Relaxed structures: BaNi4Au8

One point defect at a time was put into BaNi4Au8: Ni-on-Au antisite (14-fold site); Ni-on-Au antisite (10-fold site); O interstitial. The perfect cell has 26 atoms. Its lattice was held, and the atoms relaxed.

BaNi4Au8 (I4/mmm), relaxed in r2SCAN:
{"group": "I4/mmm", "cell": {"a": 9.138, "c": 5.271}, "sites": [["Au", "8i", 0, 0.3404, 0], ["Au", "8j", 0, 0.2272, 0.5], ["Ba", "2a", 0, 0, 0], ["Ni", "8f", 0.25, 0.25, 0.25]]}

BaNi4Au8 (started in I4/mmm), relaxed in PBEsol (doubtful: it relaxed to a cell whose proportions differ from the given one's by over 8%):
{"group": "C2/m", "cell": {"a": 10.449, "b": 9.06, "c": 5.205, "beta": 119.88}, "sites": [["Au", "4g", 0, 0.3423, 0], ["Au", "4h", 0, 0.2258, 0.5], ["Au", "4i", 0.1577, 0.5, 0.6577], ["Au", "4i", 0.2258, 0, 0.7259], ["Ba", "2a", 0, 0, 0], ["Ni", "4e", 0.25, 0.25, 0], ["Ni", "4f", 0.25, 0.25, 0.5]]}

A neutral Ni-on-Au antisite (14-fold site) in BaNi4Au8 (I4/mmm), 26-atom cell, relaxed in r2SCAN:
26
Lattice="4.569 -4.569 2.6356 4.569 4.569 -2.6356 4.569 4.569 7.9068" pbc="T T T"
Ni 2.27 2.26 -1.292
Au 6.704 4.57 -0.092
Ba 0.036 0 0
Ni 3.108 0 0
Au 5.962 0 0
Au 4.533 2.41 -0.003
Ni 2.275 2.262 1.283
Ni 6.851 2.299 1.299
Au 4.572 -1.451 2.63
Au 7.075 0.004 2.625
Au 4.584 1.46 2.627
Au 9.138 2.086 2.634
Ba 4.57 4.569 2.636
Au 7.652 4.569 2.636
Ni 2.288 2.273 3.943
Ni 6.857 2.296 3.964
Ni 6.851 6.839 3.972
Au 6.023 0 5.271
Au 4.569 2.483 5.273
Au 9.153 3.109 5.279
Au 9.141 6.02 5.277
Au 6.704 4.568 5.363
Ni 6.844 2.307 6.624
Au 7.075 -0.004 7.917
Au 9.102 2.159 7.91
Ni 6.839 2.309 9.199

A neutral Ni-on-Au antisite (14-fold site) in BaNi4Au8 (I4/mmm), 26-atom cell, relaxed in PBEsol (doubtful: it relaxed to a cell whose proportions differ from the given one's by over 8%):
26
Lattice="4.5301 -4.5301 2.6025 4.5301 4.5301 -2.6025 4.5301 4.5301 7.8075" pbc="T T T"
Ni 2.254 2.241 -1.277
Au 6.623 4.531 -0.079
Ba 0.033 0 0
Ni 3.101 0 0
Au 5.884 0 0
Au 4.502 2.42 -0.003
Ni 2.26 2.242 1.269
Ni 6.793 2.277 1.285
Au 4.531 -1.422 2.595
Au 7.025 0.003 2.591
Au 4.541 1.429 2.593
Au 9.062 2.053 2.6
Ba 4.535 4.53 2.602
Au 7.612 4.53 2.602
Ni 2.269 2.255 3.895
Ni 6.8 2.275 3.912
Ni 6.793 6.783 3.92
Au 5.959 0 5.205
Au 4.532 2.477 5.208
Au 9.071 3.101 5.214
Au 9.062 5.952 5.213
Au 6.623 4.53 5.284
Ni 6.79 2.288 6.538
Au 7.025 -0.003 7.819
Au 9.032 2.11 7.81
Ni 6.784 2.29 9.084

A neutral Ni-on-Au antisite (10-fold site) in BaNi4Au8 (I4/mmm), 26-atom cell, relaxed in r2SCAN:
26
Lattice="4.569 -4.569 2.6356 4.569 4.569 -2.6356 4.569 4.569 7.9068" pbc="T T T"
Ni 6.849 2.282 -1.303
Au 3.128 0.041 -0.011
Au 4.545 2.604 0.005
Au 6.684 4.569 0
Au 6.066 0.033 0.148
Ni 6.858 -2.224 1.344
Ni 6.867 2.247 1.34
Ni 6.94 0 2.636
Au 4.632 1.42 2.605
Au 9.114 1.965 2.631
Au 7.697 4.528 2.647
Au 4.632 -1.42 2.666
Ba 4.571 4.558 2.66
Ni 6.867 -2.247 3.932
Ni 6.858 2.224 3.927
Au 6.066 -0.033 5.124
Au 9.12 3.103 5.239
Au 4.563 2.454 5.268
Au 6.641 4.569 5.271
Au 9.12 6.035 5.303
Ni 6.849 -2.282 6.574
Ni 6.845 2.276 6.585
Ni 11.414 2.293 6.593
Au 6.996 0 7.907
Au 9.132 2.115 7.91
Ba 9.14 0.011 10.518

A neutral Ni-on-Au antisite (10-fold site) in BaNi4Au8 (I4/mmm), 26-atom cell, relaxed in PBEsol (doubtful: it relaxed to a cell whose proportions differ from the given one's by over 8%):
26
Lattice="4.5301 -4.5301 2.6025 4.5301 4.5301 -2.6025 4.5301 4.5301 7.8075" pbc="T T T"
Ni 6.792 2.263 -1.287
Au 3.116 0.035 -0.015
Au 4.51 2.585 0.005
Au 6.62 4.53 0
Au 5.991 0.028 0.13
Ni 6.8 -2.207 1.325
Ni 6.809 2.226 1.321
Au 4.59 -1.399 2.631
Ni 6.915 0 2.602
Au 4.59 1.399 2.574
Au 9.04 1.945 2.597
Ba 4.528 4.523 2.617
Au 7.646 4.495 2.618
Ni 6.809 -2.226 3.884
Ni 6.8 2.207 3.88
Au 5.991 -0.028 5.075
Au 4.523 2.452 5.201
Au 9.042 3.096 5.175
Au 6.563 4.53 5.205
Au 9.042 5.965 5.235
Ni 6.792 -2.263 6.492
Ni 6.786 2.256 6.501
Ni 11.316 2.274 6.511
Au 6.958 0 7.807
Au 9.053 2.078 7.811
Ba 9.058 0.008 10.395

A neutral O interstitial in BaNi4Au8 (I4/mmm), 26-atom cell, relaxed in r2SCAN:
27
Lattice="4.569 -4.569 2.6356 4.569 4.569 -2.6356 4.569 4.569 7.9068" pbc="T T T"
Au 3.102 0.123 0.008
Au 6.036 0.123 0.008
Au 4.569 2.588 -0.01
Au 6.637 4.569 -0.019
Ni 2.284 2.284 1.299
Ni 6.854 2.284 1.299
Ni 6.847 6.795 1.325
Au 7.07 0 2.617
Au 4.569 1.444 2.568
Au 9.138 1.981 2.609
Au 7.671 4.446 2.59
Au 4.569 -1.444 2.665
Ba 4.569 4.55 2.74
Ni 6.853 6.854 3.935
Ni 6.86 2.226 3.96
Au 6.036 -0.123 5.226
Au 9.138 3.058 5.193
Au 4.569 2.212 5.257
O 4.569 4.568 5.253
Au 6.854 4.57 5.253
Au 9.138 6.081 5.312
Ni 6.854 2.285 6.57
Au 6.853 0.001 7.888
Au 9.138 2.356 7.884
Ni 6.847 2.343 9.181
Ni 11.429 2.343 9.181
Ba 9.138 0.019 10.401

A neutral O interstitial in BaNi4Au8 (I4/mmm), 26-atom cell, relaxed in PBEsol (doubtful: it relaxed to a cell whose proportions differ from the given one's by over 8%):
27
Lattice="4.5301 -4.5301 2.6025 4.5301 4.5301 -2.6025 4.5301 4.5301 7.8075" pbc="T T T"
Au 3.093 0.114 0.008
Au 5.968 0.114 0.008
Au 4.53 2.574 -0.011
Au 6.572 4.53 -0.018
Ni 2.265 2.265 1.283
Ni 6.795 2.265 1.283
Ni 6.793 6.744 1.306
Au 4.53 1.417 2.534
Au 4.53 -1.417 2.634
Au 7.018 0 2.584
Au 9.06 1.956 2.576
Au 7.623 4.417 2.557
Ba 4.53 4.513 2.687
Ni 6.797 2.214 3.908
Ni 6.795 6.795 3.885
Au 9.06 3.052 5.125
Au 5.968 -0.114 5.16
Au 4.53 2.216 5.191
O 4.53 4.531 5.186
Au 6.778 4.53 5.187
Au 9.06 6.008 5.248
Ni 6.795 2.265 6.488
Au 6.813 0 7.789
Au 9.06 2.314 7.784
Ni 6.793 2.316 9.067
Ni 11.328 2.316 9.067
Ba 9.06 0.017 10.288
